Relaxed surfaces of Ga3InZn14O20 (P2/m)

Miller indices refer to the conventional cell with roughly a = 5.6 Å, b = 3.2 Å, c = 24.5 Å, beta = 94.0°. A slab's termination, or an adsorbate's site, needn't be the most stable one. Unless it was free, the lattice is the bulk crystal's, which may come from another functional.

A (001) slab (3 Ga, 1 In, 20 O and 14 Zn atoms), relaxed in PBEsol:
38
Lattice="3.222 0 0 0 5.592 0 0 0 36.9014" pbc="T T F"
O 0 1.76 7.171
O 1.611 4.702 7.262
Zn 1.611 2.739 7.602
Ga 0 0.001 7.661
O 1.611 2.764 9.634
O 0 5.568 9.58
Zn 1.611 4.608 10.248
Zn 0 1.859 10.26
O 0 1.844 12.233
O 1.611 4.639 12.206
Zn 1.611 2.781 12.881
Zn 0 5.57 12.856
O 0 5.564 14.811
O 1.611 2.785 14.857
Zn 0 1.822 15.467
Zn 1.611 4.661 15.493
O 0 1.736 17.43
O 1.611 4.755 17.442
Ga 0 0 18.451
In 1.611 2.796 18.451
O 1.611 0.837 19.46
O 0 3.856 19.471
Zn 1.611 0.931 21.408
Zn 0 3.77 21.434
O 1.611 2.807 22.045
O 0 0.028 22.091
Zn 0 0.022 24.046
Zn 1.611 2.811 24.02
O 1.611 0.953 24.696
O 0 3.748 24.669
Zn 0 3.733 26.641
Zn 1.611 0.984 26.654
O 0 0.024 27.321
O 1.611 2.828 27.267
Ga 0 5.591 29.24
Zn 1.611 2.853 29.3
O 1.611 0.891 29.639
O 0 3.832 29.731

A (110) slab (12 Ga, 4 In, 80 O and 56 Zn atoms), relaxed in PBEsol:
152
Lattice="6.4539 0 0 -1.4875 24.4125 0 0 0 24.5941" pbc="T T F"
O 0.142 1.017 7.356
O 3.091 1.084 7.436
O 0.021 6.395 7.4
O 3.249 6.407 7.429
O 3.223 11.603 7.404
O 0.092 11.703 7.4
O 3.297 15.488 7.621
Zn 0.045 2.862 7.715
Zn 3.219 2.926 7.742
Zn 0.032 8.219 7.728
Zn 3.252 8.242 7.732
Zn 3.26 13.586 7.673
O 0.109 15.391 7.676
Ga 0.09 13.563 7.886
O 0.088 20.813 8.017
O 3.348 20.876 8.06
In 4.848 0.131 8.201
O 4.875 3.693 8.25
Zn 4.867 5.74 8.191
Zn 1.629 5.779 8.217
O 1.633 9.161 8.211
O 1.611 3.76 8.295
O 4.878 9.057 8.334
Zn 4.872 11.101 8.267
Ga 1.669 11.189 8.31
Zn 0.076 18.982 8.273
Zn 3.352 19.028 8.271
Ga 1.594 0.227 8.381
Zn 4.9 16.009 8.518
Zn 1.73 16.111 8.506
O 4.916 13.409 8.749
O 1.663 13.227 8.795
O 1.722 18.128 8.756
O 4.933 18.05 8.783
Zn 1.691 21.446 8.826
Zn 4.975 21.501 8.865
O 1.62 23.438 8.977
O -1.41 23.475 9.132
O 1.521 1.11 10.112
O 4.947 1.092 10.134
O 4.864 6.31 10.137
O 1.626 6.415 10.146
Zn 1.612 3.086 10.232
Zn 4.876 3.074 10.227
Zn 4.861 8.305 10.23
Zn 1.631 8.451 10.227
O 1.604 10.926 10.228
O 4.911 11.285 10.312
O 1.707 15.746 10.528
Ga 4.923 13.532 10.574
Zn 1.683 13.793 10.607
O 4.96 15.491 10.569
Zn 1.73 18.731 10.709
Zn 4.938 18.74 10.712
O 4.947 20.715 10.742
O 1.729 20.743 10.755
In 1.754 24.378 10.948
Zn 3.231 5.731 11.048
Ga 4.948 24.395 10.966
O 0.016 3.735 11.086
O 3.245 3.696 11.058
Zn 0.033 5.739 11.063
O 3.27 8.796 11.219
O -0.012 8.921 11.205
Zn 3.273 10.837 11.227
Ga 0.027 10.931 11.207
O 0.068 13.096 11.439
O 3.329 13.295 11.512
Zn 3.35 16.108 11.514
Zn 0.085 16.172 11.514
O 3.341 18.095 11.619
O 0.101 18.154 11.62
Zn 0.097 21.317 11.653
Zn 3.352 21.34 11.659
O 0.016 23.325 11.74
O 3.448 23.334 11.844
O 6.364 0.98 12.75
O 3.342 0.989 12.855
Zn 0.006 2.975 12.935
Zn 3.261 2.998 12.941
O 0.017 6.219 12.975
O 3.256 6.16 12.974
Zn 3.273 8.142 13.08
Zn 0.008 8.206 13.08
O 0.028 11.019 13.083
O 3.29 11.219 13.156
Ga 3.33 13.384 13.387
Zn 0.084 13.478 13.367
O 3.37 15.394 13.389
O 0.088 15.519 13.375
Zn 0.127 18.584 13.547
Zn 3.324 18.575 13.531
O 0.113 20.618 13.536
O 3.342 20.58 13.508
In 0.117 24.349 13.646
Ga 3.376 24.332 13.628
O 1.629 3.571 13.839
O 4.865 3.599 13.852
Zn 1.628 5.583 13.885
Zn 4.874 5.574 13.882
O 4.852 8.824 14.025
Zn 1.675 10.522 13.988
Ga 4.888 10.782 14.02
O 1.651 8.569 14.066
O 4.901 13.029 14.282
O 1.754 13.388 14.366
Zn 1.726 15.863 14.367
Zn 4.951 16.01 14.364
O 1.732 17.9 14.448
Zn 1.746 21.228 14.362
Zn 4.935 21.241 14.367
O 4.947 18.004 14.458
O 1.837 23.204 14.482
O 4.865 23.222 14.46
O 4.767 0.839 15.462
O 1.738 0.877 15.617
Zn 4.837 2.813 15.729
Zn 1.667 2.869 15.768
O 1.636 6.187 15.838
O 4.879 6.264 15.811
O 4.895 10.906 15.845
O 1.695 11.088 15.799
Zn 1.627 8.204 16.088
Zn 4.912 8.306 16.076
Ga 1.764 24.087 16.213
Zn 0.006 5.287 16.323
Zn 3.282 5.333 16.321
Ga 1.689 13.125 16.284
Zn 4.94 13.214 16.327
O 4.934 15.257 16.26
O 1.747 20.554 16.299
O 4.937 20.622 16.344
O 1.725 15.154 16.383
Zn 1.729 18.536 16.377
Zn 4.945 18.575 16.403
In 4.964 24.183 16.393
O 0.01 3.439 16.534
O 3.27 3.502 16.577
Ga 3.267 10.751 16.708
O 3.249 8.923 16.918
Zn 0.098 10.729 16.921
Zn 0.105 16.072 16.862
Zn 3.326 16.095 16.866
Zn 0.139 21.389 16.852
Zn 3.313 21.453 16.879
O 0.061 8.826 16.973
O 3.266 12.611 17.194
O 0.135 12.712 17.19
O 0.109 17.907 17.165
O 3.337 17.92 17.195
O 0.267 23.23 17.158
O 3.216 23.297 17.238

A (20-1) slab (12 Ga, 4 In, 80 O and 56 Zn atoms), relaxed in PBEsol:
152
Lattice="3.222 0 0 0 48.8427 0 0 0 24.7465" pbc="T T F"
O 0 1.081 7.356
O 0 11.782 7.415
O 0 6.321 7.526
O 1.611 25.498 7.501
O 1.611 30.947 7.516
O 1.611 35.918 7.55
O 0 15.403 7.728
Zn 1.611 38.083 7.728
O 1.611 39.974 7.657
Zn 0 2.91 7.799
Zn 0 8.153 7.834
Zn 1.611 27.349 7.776
Zn 1.611 32.767 7.872
Ga 0 13.564 7.954
O 0 20.871 8.061
O 1.611 45.304 8.137
In 1.611 0.147 8.346
Zn 1.611 11.094 8.266
Zn 0 19.04 8.299
O 0 28.212 8.299
Zn 0 30.242 8.262
Zn 1.611 43.455 8.343
O 1.611 3.697 8.405
Zn 1.611 5.731 8.352
O 1.611 9.047 8.351
Ga 0 24.687 8.365
O 0 33.614 8.486
Ga 0 35.635 8.459
Zn 0 40.522 8.519
Zn 1.611 16.087 8.592
O 0 37.681 8.735
O 1.611 18.114 8.791
Zn 1.611 21.533 8.841
O 0 42.54 8.845
O 1.611 13.403 8.882
O 1.611 23.518 9.008
Zn 0 45.884 8.989
O 0 47.866 9.258
O 0 25.58 10.078
O 0 30.723 10.23
O 1.611 1.066 10.294
O 1.611 6.422 10.266
Zn 1.611 8.461 10.329
Zn 0 27.572 10.255
Zn 1.611 3.031 10.355
O 1.611 11.003 10.376
Zn 0 32.71 10.366
O 0 35.727 10.373
O 0 39.898 10.544
O 1.611 15.768 10.614
Ga 0 37.94 10.558
Zn 1.611 13.816 10.736
Zn 1.611 18.783 10.735
O 1.611 20.788 10.767
Zn 0 43.126 10.789
O 0 45.107 10.861
In 1.611 24.402 11.021
Ga 0 48.818 11.039
Zn 0 5.73 11.142
O 0 3.72 11.167
O 1.611 28.128 11.15
Zn 1.611 30.15 11.182
Ga 0 10.981 11.308
O 1.611 33.206 11.31
Zn 1.611 35.225 11.314
O 0 8.944 11.354
O 1.611 37.718 11.483
Zn 1.611 40.467 11.513
O 0 13.109 11.561
Zn 0 16.223 11.601
O 0 18.202 11.666
Zn 0 21.312 11.724
O 1.611 42.461 11.666
Zn 1.611 45.765 11.733
O 1.611 47.752 11.782
O 0 23.324 11.974
O 0 0.973 12.773
Zn 0 2.986 13.023
O 1.611 25.388 12.964
Zn 1.611 27.375 13.014
O 0 6.096 13.081
Zn 0 8.075 13.146
O 1.611 30.679 13.081
O 0 11.188 13.185
Zn 1.611 32.674 13.233
O 1.611 35.423 13.264
Ga 0 13.317 13.438
O 0 15.354 13.393
Zn 1.611 37.915 13.433
O 1.611 39.935 13.437
Zn 0 18.568 13.605
O 0 20.578 13.58
Zn 1.611 42.991 13.564
O 1.611 45.013 13.596
Ga 0 24.322 13.707
In 1.611 48.738 13.726
O 0 28.034 13.886
O 1.611 3.51 13.98
Zn 1.611 5.515 14.012
Zn 1.611 10.482 14.01
Zn 0 30.014 13.958
O 1.611 8.53 14.133
O 0 33.243 14.203
Ga 0 35.201 14.189
O 1.611 13.295 14.37
Zn 1.611 15.836 14.418
Zn 1.611 21.266 14.391
O 0 37.414 14.373
Zn 0 40.431 14.38
O 1.611 17.876 14.48
O 1.611 23.231 14.452
O 0 42.417 14.517
Zn 0 45.569 14.492
O 0 47.56 14.669
O 0 25.274 15.488
O 1.611 0.78 15.738
Zn 0 27.256 15.758
Zn 1.611 2.765 15.906
O 1.611 10.895 15.865
O 0 30.6 15.902
O 1.611 6.184 15.956
O 0 35.459 16.011
Zn 1.611 8.211 16.155
Zn 0 32.619 16.228
O 1.611 20.601 16.342
Ga 0 37.506 16.288
O 0 39.526 16.261
Zn 0 5.258 16.448
O 1.611 15.251 16.395
Zn 1.611 18.567 16.394
In 1.611 24.151 16.401
Zn 1.611 29.686 16.403
O 0 44.929 16.447
Ga 0 48.454 16.381
Zn 1.611 13.204 16.481
Zn 0 42.898 16.484
O 1.611 27.837 16.609
O 0 3.427 16.686
Ga 0 10.734 16.792
Zn 0 16.145 16.913
Zn 0 21.388 16.948
Zn 1.611 40.373 16.874
O 0 8.895 17.018
Zn 1.611 35.057 17.019
Zn 1.611 45.792 16.97
O 1.611 33.167 17.089
O 0 17.977 17.221
O 1.611 37.222 17.197
O 1.611 42.193 17.23
O 1.611 47.642 17.245
O 0 12.515 17.332
O 0 23.217 17.391

A (010) slab (12 Ga, 4 In, 80 O and 56 Zn atoms), relaxed in PBEsol with the first 76 atoms held:
152
Lattice="5.592 0 0 -1.7167 24.3975 0 0 0 25.6171" pbc="T T F"
In 2.796 0 10.392
O 0.837 1.008 10.392
Zn 0.931 2.956 10.392
O 2.804 3.598 10.392
Zn 2.799 5.575 10.392
O 0.947 6.273 10.392
Zn 0.947 8.245 10.392
O 2.836 8.762 10.392
Zn 2.865 10.741 10.392
O 0.948 11.078 10.392
O 2.927 13.32 10.392
Zn 1.01 13.656 10.392
O 1.04 15.636 10.392
Zn 2.928 16.153 10.392
O 2.928 18.124 10.392
Zn 1.077 18.823 10.392
O 1.072 20.8 10.392
Zn 2.944 21.442 10.392
O 3.038 23.389 10.392
Ga 0 0 12.003
O 3.856 1.023 12.003
Zn 3.77 2.989 12.003
O 0.03 3.642 12.003
Zn 0.032 5.597 12.003
O 3.751 6.196 12.003
Zn 3.761 8.156 12.003
O 0 8.933 12.003
Ga 0.033 10.903 12.003
O 3.806 11.281 12.003
O 0.069 13.117 12.003
Ga 3.842 13.495 12.003
O 3.876 15.465 12.003
Zn 0.114 16.241 12.003
O 0.125 18.202 12.003
Zn 3.843 18.801 12.003
O 3.845 20.755 12.003
Zn 0.106 21.409 12.003
O 0.02 23.374 12.003
In 2.796 0 13.614
O 0.837 1.008 13.614
Zn 0.931 2.956 13.614
O 2.804 3.598 13.614
Zn 2.799 5.575 13.614
O 0.947 6.273 13.614
Zn 0.947 8.245 13.614
O 2.836 8.762 13.614
Zn 2.865 10.741 13.614
O 0.948 11.078 13.614
O 2.927 13.32 13.614
Zn 1.01 13.656 13.614
O 1.04 15.636 13.614
Zn 2.928 16.153 13.614
O 2.928 18.124 13.614
Zn 1.077 18.823 13.614
O 1.072 20.8 13.614
Zn 2.944 21.442 13.614
O 3.038 23.389 13.614
Ga 0 0 15.225
O 3.856 1.023 15.225
Zn 3.77 2.989 15.225
O 0.03 3.642 15.225
Zn 0.032 5.597 15.225
O 3.751 6.196 15.225
Zn 3.761 8.156 15.225
O 0 8.933 15.225
Ga 0.033 10.903 15.225
O 3.806 11.281 15.225
O 0.069 13.117 15.225
Ga 3.842 13.495 15.225
O 3.876 15.465 15.225
Zn 0.114 16.241 15.225
O 0.125 18.202 15.225
Zn 3.843 18.801 15.225
O 3.845 20.755 15.225
Zn 0.106 21.409 15.225
O 0.02 23.374 15.225
O 2.904 9.09 7.083
O 0.848 11.353 7.085
O 3.028 13.045 7.085
O 0.972 15.307 7.083
O 2.852 3.676 7.176
O 0.966 6.421 7.173
Zn 2.77 11.021 7.175
Zn 1.106 13.376 7.175
O 2.91 17.976 7.173
O 1.023 20.721 7.176
In 2.796 0 7.35
O 1.009 1.001 7.328
O 2.866 23.396 7.328
Zn 2.583 5.529 7.418
Zn 1.251 8.287 7.352
Zn 2.624 16.111 7.352
Zn 1.292 18.869 7.418
Zn 1.203 2.868 7.514
Zn 2.672 21.53 7.514
Zn 0 5.749 8.703
Zn 3.773 8.37 8.656
O 0.063 8.966 8.744
Ga 0.077 10.98 8.706
Ga 3.798 13.417 8.706
O 3.812 15.431 8.744
Zn 0.102 16.027 8.656
Zn 3.875 18.648 8.703
Ga 0 0 8.796
O 3.894 1.096 8.825
Zn 3.816 3.076 8.751
O 0.056 3.725 8.78
O 3.732 6.311 8.776
O 3.846 11.224 8.842
O 0.03 13.173 8.842
O 0.144 18.086 8.776
O 3.82 20.673 8.78
Zn 0.059 21.321 8.751
O -0.019 23.301 8.825
O 0.884 1.082 16.706
O 2.991 23.315 16.706
Zn 1.021 3.062 16.832
O 0.943 11.088 16.814
O 2.933 13.309 16.814
Zn 2.854 21.336 16.832
In 2.796 0 16.89
O 2.891 3.629 16.911
Zn 2.807 5.678 16.916
O 0.956 6.363 16.866
Zn 0.973 8.398 16.921
O 2.873 8.859 16.887
Zn 2.873 10.866 16.91
Zn 1.003 13.532 16.91
O 1.002 15.539 16.887
Zn 2.902 15.999 16.921
O 2.919 18.034 16.866
Zn 1.068 18.72 16.916
O 0.985 20.769 16.911
Ga 0 0 18.025
Zn 4.09 2.779 18.166
Zn -0.174 5.48 18.186
Zn 4.049 18.917 18.186
Zn -0.215 21.618 18.166
Zn 4.042 8.187 18.266
Zn -0.167 16.211 18.266
O 0.124 3.661 18.447
Ga -0.115 11.03 18.373
Ga 3.991 13.367 18.373
O 3.752 20.736 18.447
O 4.049 0.903 18.459
O 3.79 6.352 18.463
O 0.085 18.045 18.463
O -0.174 23.495 18.459
O 0.023 9.192 18.553
O 3.662 11.479 18.618
O 0.213 12.918 18.618
O 3.852 15.205 18.553

A (210) slab (15 Ga, 5 In, 100 O and 70 Zn atoms), relaxed in PBEsol with the first 73 atoms held:
190
Lattice="8.5321 0 0 -1.1252 24.4319 0 0 0 25.2858" pbc="T T F"
Zn 7.936 8.139 10.631
Zn 3.147 21.349 10.73
O 6.118 3.524 10.75
O 7.937 10.968 10.783
Zn 6.12 5.476 10.855
O 3.208 23.291 10.904
O 6.098 8.808 11.008
Zn -0.555 13.54 10.966
Ga 6.12 10.774 11.138
O -0.535 15.516 11.094
O 6.144 12.983 11.283
Zn -0.511 18.697 11.291
O 2.527 0.867 11.388
Zn 2.471 2.833 11.427
O -0.514 20.671 11.392
Zn 6.173 16.102 11.482
O 2.458 6.037 11.583
O 6.18 18.059 11.594
In -0.509 24.264 11.588
Zn 2.465 7.994 11.695
O 0.621 3.424 11.785
Zn 6.168 21.262 11.75
O 6.112 23.229 11.789
Zn 0.618 5.398 11.886
O 2.494 11.112 11.894
Ga 2.518 13.322 12.039
O 0.642 8.58 12.083
Zn 0.661 10.555 12.211
O 2.54 15.288 12.169
O 5.43 0.805 12.273
Zn 2.519 18.62 12.322
Zn 5.492 2.746 12.447
O 0.702 13.128 12.394
O 2.52 20.572 12.427
Zn 0.702 15.957 12.546
O 5.503 6.058 12.636
O 0.702 17.925 12.65
Ga 2.54 24.208 12.643
Zn 5.502 8.027 12.74
Zn 0.713 21.237 12.838
O 3.685 3.412 12.859
O 5.503 10.856 12.892
Zn 3.686 5.364 12.964
O 0.774 23.179 13.012
O 3.665 8.696 13.117
Zn 5.544 13.428 13.075
Ga 3.687 10.662 13.246
O 5.563 15.404 13.202
O 3.711 12.871 13.391
Zn 5.587 18.585 13.399
O 0.093 0.755 13.496
Zn 0.037 2.721 13.536
O 5.584 20.559 13.501
Zn 3.74 15.99 13.591
O 0.025 5.925 13.692
O 3.747 17.947 13.703
In 5.589 24.152 13.697
Zn 0.032 7.882 13.804
O 6.719 3.312 13.894
Zn 3.734 21.15 13.859
O 3.678 23.117 13.898
Zn 6.716 5.286 13.995
O 0.061 11 14.003
Ga 0.085 13.21 14.148
O 6.74 8.468 14.192
Zn 6.76 10.443 14.319
O 0.107 15.176 14.278
O 2.997 0.693 14.382
Zn 0.085 18.508 14.43
O 6.8 13.016 14.503
O 0.087 20.46 14.536
Zn 3.058 2.634 14.556
Zn 6.801 15.844 14.654
O 7.551 0.946 7.231
O 7.323 6.457 7.383
In 4.529 24.382 7.359
Zn 7.198 2.762 7.521
O 7.46 11.553 7.487
O 5.566 3.653 7.617
Zn 7.092 8.277 7.72
O 5.456 9.146 7.821
O 7.39 15.261 7.8
Zn 5.818 5.488 7.92
Ga 7.199 13.419 7.894
Zn 5.628 11.037 8
O 5.372 13.139 8.099
O 7.428 20.724 8.227
O 1.7 1.015 8.269
O 1.866 6.292 8.42
Zn 7.216 18.887 8.435
Zn 5.867 16.134 8.486
O 5.588 17.981 8.457
Zn 1.726 2.861 8.585
O 0.012 3.672 8.59
Zn 0.074 5.679 8.609
O 1.856 11.424 8.623
Ga -0.006 0.161 8.659
Zn 1.687 8.112 8.776
O 0.012 9.047 8.816
Zn 1.874 13.407 8.85
Ga 0.065 11.051 8.939
O 1.918 15.323 8.873
O 5.705 23.394 8.926
Zn 5.916 21.518 8.953
O -0.035 13.132 9.204
Zn 0.151 15.959 9.22
O 4.962 0.943 9.255
Zn 4.9 2.927 9.296
O 1.958 20.716 9.345
O 0.097 17.991 9.431
O 4.915 6.261 9.458
Zn 4.873 8.291 9.478
Zn 1.803 18.866 9.509
In 1.932 24.415 9.52
Zn 0.171 21.336 9.569
O 3.091 3.58 9.678
Zn 3.076 5.603 9.736
O 0.03 23.321 9.658
O 4.894 11.196 9.83
Ga 4.946 13.361 9.9
O 3.034 8.761 9.956
Zn 3 10.767 10.016
O 4.996 15.346 10.03
Zn 4.902 18.625 10.165
O 7.832 0.993 10.266
O 3.156 13.269 10.322
Zn 3.075 15.891 10.306
O 4.94 20.616 10.328
Zn 7.917 2.954 10.382
O 7.947 6.154 10.488
O 3.112 17.91 10.532
Ga 4.944 24.319 10.606
O 3.093 6.078 14.744
O 6.789 17.821 14.788
Ga 0.132 24.073 14.796
Zn 6.825 21.028 14.934
O 1.256 3.361 14.961
Zn 3.124 8.087 14.981
O 3.051 10.713 14.964
O 6.867 22.971 14.985
Zn 1.309 5.332 15.128
O 1.208 8.644 15.253
Zn 3.205 13.223 15.271
O 3.173 15.22 15.329
Ga 1.26 10.623 15.385
O 1.315 12.779 15.451
O 6.121 0.663 15.591
Zn 3.125 18.411 15.562
O 3.153 20.404 15.613
Zn 6.024 2.615 15.731
Zn 4.418 5.136 15.774
O 6.123 6.007 15.849
Zn 1.337 15.714 15.807
O 1.289 17.725 15.833
In 3.1 23.969 15.782
O 4.252 3.297 15.917
O 1.267 23.013 15.933
Zn 1.335 21.108 15.98
Zn 6.058 8.021 16.07
O 6.24 10.853 16.081
O 0.418 0.552 16.302
Zn 0.284 2.382 16.343
Ga 6.14 12.937 16.348
O 4.29 8.666 16.404
Zn 4.333 10.578 16.432
O 6.191 14.926 16.465
Zn 4.527 15.88 16.503
Ga 6.258 23.861 16.637
O 4.348 12.553 16.66
Zn 6.126 18.35 16.681
O 6.233 20.319 16.712
Zn 4.53 21.16 16.715
Zn 7.542 5.085 16.841
O 0.624 6.017 16.817
Zn 0.337 7.854 16.801
O 4.346 17.69 16.85
O 7.318 3.267 17.023
O 4.477 22.991 16.997
O 0.831 10.849 17.186
Zn 0.581 12.935 17.282
Zn 0.343 18.538 17.348
Ga 7.534 10.566 17.396
O 0.744 14.821 17.445
O 7.346 8.728 17.486
Zn 7.65 15.705 17.554
O 0.613 20.352 17.623
O 7.278 12.43 17.798
Zn -0.898 21.396 17.774
O 7.405 17.512 17.874
O 6.907 22.999 18.128

A (111) slab (12 Ga, 4 In, 80 O and 56 Zn atoms), relaxed in PBEsol:
152
Lattice="6.4539 0 0 0.1211 24.6688 0 0 0 25.881" pbc="T T F"
O 3.332 16.134 7.226
O 0.091 16.062 7.322
Zn 3.286 14.288 7.381
Ga 0.117 14.293 7.512
O 1.649 13.372 7.651
O 4.982 13.47 7.869
O 4.987 1.033 8.15
O 1.482 1.086 8.222
O 6.544 21.2 8.209
Zn 4.881 16.514 8.281
Zn 1.769 16.563 8.254
Zn 3.347 19.441 8.288
Zn 6.541 19.359 8.281
O 3.347 21.293 8.271
O 4.926 18.433 8.691
O 1.734 18.48 8.679
Zn 4.886 2.807 8.765
Zn 1.613 2.86 8.792
In 3.238 0.065 8.895
O 4.868 6.21 8.861
O 1.637 6.258 8.912
Ga 6.439 0.152 9.091
Zn 1.683 21.65 9.144
Zn 4.984 21.689 9.191
O 3.262 3.529 9.424
O 6.46 3.579 9.475
Zn 1.639 8.023 9.495
Zn 4.878 7.953 9.471
Zn 3.253 5.545 9.632
O 1.615 11.153 9.609
O 4.932 11.31 9.647
O 1.615 23.578 9.563
Zn 6.479 5.566 9.65
Zn 1.7 13.188 9.682
O 5.047 23.59 9.718
Ga 4.927 13.271 9.803
O 1.696 15.494 9.915
O 4.937 15.396 9.956
O 3.281 8.667 10.203
O 6.459 8.784 10.165
Zn 3.28 10.655 10.34
Ga 6.497 10.736 10.388
O 0.065 13.208 10.729
Zn 4.931 18.63 10.715
Zn 1.728 18.654 10.705
O 3.329 13.279 10.779
O 3.338 0.794 10.938
O 6.365 0.819 10.924
O 4.944 20.607 10.922
O 1.728 20.651 10.939
Zn 3.295 15.738 10.995
Zn 0.113 15.8 10.993
Zn 3.267 2.735 11.318
Zn 6.461 2.752 11.331
O 0.108 17.844 11.419
O 3.325 17.785 11.421
O 3.262 5.881 11.633
O 6.472 5.947 11.644
In 1.754 24.263 11.615
Ga 4.948 24.269 11.627
Zn 6.546 21.132 11.889
Zn 3.354 21.16 11.898
Zn 3.274 7.826 12.037
Zn 6.472 7.899 12.045
O 1.64 3.243 12.234
O 6.471 23.096 12.246
O 4.86 3.27 12.265
O 6.469 10.687 12.284
O 3.306 10.879 12.341
O 3.447 23.095 12.358
Zn 4.875 5.248 12.531
Zn 1.633 5.255 12.519
Ga 3.32 12.988 12.636
Zn 0.073 13.151 12.657
O 3.345 14.987 12.884
O 0.092 15.174 12.883
O 1.657 8.256 12.998
O 4.858 8.443 12.997
Zn 1.676 10.279 13.224
Ga 4.884 10.442 13.245
Zn 0.116 18.175 13.362
Zn 3.328 18.182 13.35
O 4.756 0.335 13.523
O 4.897 12.551 13.54
O 1.732 0.334 13.635
O 1.734 12.743 13.597
O 0.109 20.187 13.647
O 3.343 20.16 13.616
Zn 1.731 15.531 13.836
Zn 4.929 15.604 13.844
Zn 1.657 2.298 13.992
Zn 4.849 2.27 13.983
O 1.731 17.483 14.237
O 4.941 17.549 14.248
Ga 3.376 23.83 14.254
In 6.57 23.836 14.266
O 1.641 5.586 14.462
O 4.878 5.645 14.46
Zn 1.742 20.678 14.55
Zn 4.936 20.695 14.563
O 0.021 2.779 14.941
Zn 1.636 7.63 14.888
Zn 4.908 7.692 14.886
O 4.865 22.636 14.943
O 3.259 2.823 14.959
O 1.838 22.611 14.957
O 4.874 10.151 15.102
Zn 3.272 4.8 15.166
Zn 6.475 4.776 15.176
O 1.684 10.222 15.152
Ga 1.706 12.694 15.493
Zn 4.923 12.775 15.541
O 1.744 14.646 15.716
O 4.922 14.763 15.678
O 3.266 8.034 15.925
O 0.053 7.936 15.966
Ga 3.276 10.159 16.078
Zn 6.503 10.243 16.199
O 3.271 12.12 16.234
Zn 1.724 17.864 16.231
Zn 4.95 17.885 16.249
O 3.277 24.509 16.163
O 0.135 12.277 16.272
O 0.255 24.521 16.318
Zn 0.111 15.407 16.386
Zn 3.325 15.477 16.41
O 1.743 19.851 16.406
O 4.941 19.901 16.457
Zn 3.219 1.741 16.69
Zn 0.066 1.78 16.737
Ga 1.764 23.278 16.79
O 0.112 17.172 16.969
O 3.335 17.22 17.02
In 4.965 23.365 16.986
Zn 0.136 20.57 17.089
Zn 3.317 20.623 17.116
O 6.469 4.95 17.202
O 3.277 4.997 17.19
O 4.856 2.137 17.61
Zn 4.856 3.989 17.593
Zn 1.662 4.071 17.6
Zn 3.322 6.916 17.6
Zn 6.434 6.867 17.627
O 1.659 2.23 17.672
O 0.267 22.344 17.659
O 3.216 22.397 17.731
O 3.221 9.96 18.012
O 0.1 10.058 18.23
Ga 1.632 9.137 18.369
Zn 4.917 9.142 18.499
O 1.658 7.368 18.559
O 4.872 7.296 18.655
